Relaxed structures: Zn(0001) on TaN-ended Ta2N(11−21) (ε-Fe2N structure)

The metal film is strained to fit the substrate, and the learned potential PET-MAD placed it. DFT then relaxed the substrate's upper half and the film's two nearest planes, with the rest of the film rigid.

The strained film alone (32 Zn atoms), relaxed in r2SCAN+rVV10:
32
Lattice="7.2167 0 0 -1.4244 7.0747 0 0 0 28.2292" pbc="T T F"
Zn 1.929 5.058 15.741
Zn 4.471 5.951 15.737
Zn 3.746 0.605 15.765
Zn 6.257 1.533 15.768
Zn 1.574 2.418 15.766
Zn 4.096 3.273 15.767
Zn -0.603 4.175 15.765
Zn -0.211 6.827 15.776
Zn 3.146 2.096 18.05
Zn 5.312 0.335 18.06
Zn 0.614 1.231 18.054
Zn 5.661 3.006 18.058
Zn 0.986 3.882 18.052
Zn 3.52 4.757 18.056
Zn 6.061 5.652 18.066
Zn 1.364 6.529 18.053
Zn 3.742 0.639 20.299
Zn 6.27 1.523 20.299
Zn 1.582 2.407 20.299
Zn 4.11 3.292 20.299
Zn -0.579 4.176 20.299
Zn 1.95 5.06 20.299
Zn 4.478 5.945 20.299
Zn -0.211 6.829 20.299
Zn 5.305 0.344 22.669
Zn 0.616 1.228 22.669
Zn 3.145 2.113 22.669
Zn 5.673 2.997 22.669
Zn 0.984 3.881 22.669
Zn 3.513 4.766 22.669
Zn 6.041 5.65 22.669
Zn 1.352 6.534 22.669

The substrate's slab alone (12 N and 24 Ta atoms), relaxed in r2SCAN+rVV10:
36
Lattice="7.2167 0 0 -1.4244 7.0747 0 0 0 28.2292" pbc="T T F"
N 6.233 2.823 5.509
N 2.696 5.732 5.5
N 2.428 1.993 6.25
N -0.888 6.657 6.272
Ta 1.23 6.898 6.319
Ta 4.594 2.221 6.433
Ta -0.627 4.531 6.443
Ta 0.334 1.699 6.528
Ta 2.252 4.109 6.603
Ta 4.216 6.408 6.634
N 4.171 0.513 7.636
Ta 4.566 4.19 8.512
Ta 2.63 1.798 8.577
Ta -0.744 6.535 8.568
N 2.437 3.913 8.749
Ta 5.608 1.317 8.951
Ta 0.323 3.675 8.95
Ta 2.253 6.033 8.95
N 2.186 0.202 9.929
N 6.064 4.921 9.909
Ta 0.672 1.397 10.906
Ta 2.636 3.751 10.883
Ta 4.545 6.093 10.89
N 5.786 1.165 11.14
Ta 5.628 3.311 11.245
Ta 3.678 0.937 11.301
Ta 0.317 5.659 11.281
N 2.136 2.181 12.268
Ta 6.002 1.037 13.227
Ta 0.628 3.438 13.152
Ta 2.575 5.771 13.171
Ta 1.605 0.533 13.448
Ta 3.693 3.016 13.411
Ta 5.526 5.312 13.439
N 5.766 3.152 13.602
N 0.449 5.518 13.585

The strained film alone (32 Zn atoms), relaxed in r2SCAN+rVV10:
32
Lattice="7.2167 0 0 -1.4244 7.0747 0 0 0 28.2292" pbc="T T F"
Zn 4.107 0.465 15.74
Zn 6.635 1.349 15.74
Zn 1.946 2.233 15.74
Zn 4.474 3.118 15.74
Zn -0.214 4.002 15.74
Zn 2.314 4.886 15.74
Zn 4.842 5.771 15.74
Zn 0.154 6.655 15.74
Zn 5.675 0.171 18.061
Zn 0.986 1.055 18.061
Zn 3.514 1.94 18.061
Zn 6.043 2.824 18.061
Zn 1.354 3.708 18.061
Zn 3.882 4.593 18.061
Zn -0.806 5.477 18.061
Zn 1.722 6.361 18.061
Zn 4.098 0.454 20.324
Zn 6.626 1.338 20.324
Zn 1.938 2.223 20.324
Zn 4.466 3.107 20.324
Zn -0.222 3.991 20.324
Zn 2.306 4.876 20.324
Zn 4.834 5.76 20.324
Zn 0.146 6.644 20.324
Zn 5.661 0.159 22.694
Zn 0.973 1.044 22.694
Zn 3.501 1.928 22.694
Zn 6.029 2.812 22.694
Zn 1.34 3.697 22.694
Zn 3.869 4.581 22.694
Zn -0.82 5.465 22.694
Zn 1.708 6.35 22.694
